Relaxed point defects in La2O3 (Ia-3)

Each is one defect in a periodic cell, named by the atoms that it adds and removes. Nearby atoms may have rearranged, and its site needn't be the most stable one. Unless it was free, the lattice is the bulk crystal's, which may come from another functional.

Cl in place of one O atom (ClLa32O47, charge +1), loosely relaxed in HSE06:
80
Lattice="0 0 -11.3795 0 11.3795 0 11.3795 0 0" pbc="T T T"
La 2.849 3.191 -11.359
La 5.691 5.689 -11.378
La 8.516 8.209 -11.369
La 11.376 11.374 -11.363
La 8.475 2.492 -11.342
La 11.378 5.763 -11.32
O 4.113 1.453 -10.255
O 7.262 4.222 -10.198
O 1.589 7.167 -10.211
O 9.794 9.921 -10.236
O 4.535 9.756 -9.95
O 10.209 1.586 -9.913
O 1.142 4.112 -9.911
O 6.851 7.245 -9.913
O 7.145 1.149 -9.819
O 4.222 4.529 -9.789
O 9.912 6.855 -9.768
O 1.462 10.205 -9.798
La 5.717 2.854 -8.908
La 11.377 8.505 -8.895
La 3.21 11.346 -8.581
La 8.828 11.362 -8.573
La 2.516 5.705 -8.538
La 8.216 5.668 -8.521
La 0.021 2.821 -8.188
La 5.692 8.509 -8.216
O 1.528 1.14 -7.332
O 4.235 6.838 -7.269
O 7.142 10.194 -7.285
O 4.643 1.53 -7.233
O 9.935 4.494 -7.221
O 10.159 9.708 -7.221
O 6.868 4.073 -7.135
O 1.158 7.292 -7.135
O 9.816 1.38 -6.875
O 1.643 4.236 -6.881
O 7.283 7.127 -6.863
O 4.108 9.891 -6.868
La 3.114 2.618 -5.928
La 11.364 11.144 -5.925
La 8.568 3.15 -5.652
La 0.02 5.667 -5.656
La 5.73 5.698 -5.683
La 2.871 8.182 -5.686
La 8.504 8.824 -5.699
La 5.702 11.326 -5.697
O 4.152 4.236 -4.568
O 7.262 1.442 -4.524
O 9.804 7.151 -4.529
O 1.603 9.956 -4.531
Cl 0.933 1.893 -4.412
O 4.172 1.191 -4.185
O 4.543 7.263 -4.219
O 6.861 9.77 -4.229
O 9.939 10.21 -4.194
O 10.189 4.153 -4.113
O 7.162 4.518 -4.096
O 1.468 6.858 -4.091
La 5.694 2.837 -3.179
La 0.004 8.542 -3.179
La 8.223 -0.001 -2.863
La 3.181 5.685 -2.84
La 8.84 5.734 -2.837
La 2.563 11.333 -2.801
La 5.692 8.523 -2.514
La 11.228 3.012 -2.215
O 7.131 6.868 -1.576
O 4.216 10.228 -1.614
O 9.871 1.177 -1.521
O 6.829 1.564 -1.471
O 4.518 4.1 -1.469
O 1.445 4.601 -1.506
O 1.183 9.81 -1.468
O 10.21 7.324 -1.449
O 1.562 1.485 -1.203
O 4.101 7.144 -1.162
O 7.281 9.918 -1.179
O 9.716 4.304 -1.05
La 2.845 8.847 -0.005
La 5.696 11.364 -0.017

Cl in place of one O atom (ClLa32O47, atomic moments summing to 0.4 μB), relaxed in HSE06:
80
Lattice="0 0 -11.3795 0 11.3795 0 11.3795 0 0" pbc="T T T"
La 2.854 3.194 -11.378
La 8.524 8.215 -11.376
La 11.375 11.375 -11.361
La 8.46 2.494 -11.314
La 0.014 5.753 -11.311
O 4.093 1.468 -10.248
O 7.25 4.232 -10.197
O 1.603 7.157 -10.212
O 9.797 9.922 -10.231
O 4.54 9.769 -9.954
O 10.202 1.579 -9.91
O 1.153 4.091 -9.906
O 4.215 4.57 -9.903
O 6.866 7.258 -9.925
O 7.137 1.139 -9.801
O 9.927 6.861 -9.767
O 1.462 10.203 -9.802
La 5.656 2.916 -8.852
La 0.025 8.495 -8.881
La 3.214 11.347 -8.567
La 8.822 11.366 -8.561
La 2.576 5.638 -8.485
La 8.228 5.662 -8.518
La 0.015 2.826 -8.182
La 5.694 8.511 -8.221
O 1.523 1.139 -7.345
O 4.226 6.911 -7.287
O 7.153 10.18 -7.276
O 4.67 1.454 -7.237
O 9.94 4.506 -7.217
O 10.169 9.702 -7.209
O 6.961 4.054 -7.148
O 1.158 7.281 -7.121
O 9.822 1.376 -6.863
O 7.272 7.115 -6.878
O 4.11 9.895 -6.856
O 1.548 4.229 -6.849
La 3.148 2.673 -5.974
La 11.365 11.155 -5.917
La 5.659 5.618 -5.764
La 8.569 3.15 -5.65
La 2.871 8.192 -5.692
La 8.496 8.808 -5.696
La 5.7 11.332 -5.693
La 0.019 5.662 -5.65
O 7.276 1.436 -4.513
O 4.125 4.225 -4.494
O 9.795 7.155 -4.522
O 1.604 9.969 -4.527
Cl 0.952 1.921 -4.423
O 4.193 1.177 -4.173
O 4.527 7.255 -4.236
O 6.869 9.763 -4.224
O 9.941 10.217 -4.187
O 10.183 4.149 -4.102
O 7.149 4.502 -4.108
O 1.462 6.871 -4.082
La 5.685 2.835 -3.178
La -0.001 8.544 -3.178
La 8.825 5.732 -2.854
La 8.221 11.375 -2.856
La 3.181 5.684 -2.848
La 2.571 11.347 -2.807
La 5.693 8.516 -2.532
La 11.217 3.007 -2.217
O 7.14 6.88 -1.595
O 4.219 10.23 -1.62
O 9.867 1.175 -1.519
O 6.832 1.571 -1.46
O 4.528 4.102 -1.479
O 1.436 4.597 -1.513
O 1.181 9.81 -1.468
O 10.219 7.318 -1.45
O 1.553 1.481 -1.216
O 4.105 7.158 -1.178
O 7.275 9.924 -1.17
O 9.705 4.301 -1.048
La 5.69 0.006 -0.006
La 5.693 5.695 -0.014
La 2.85 8.844 -0.001
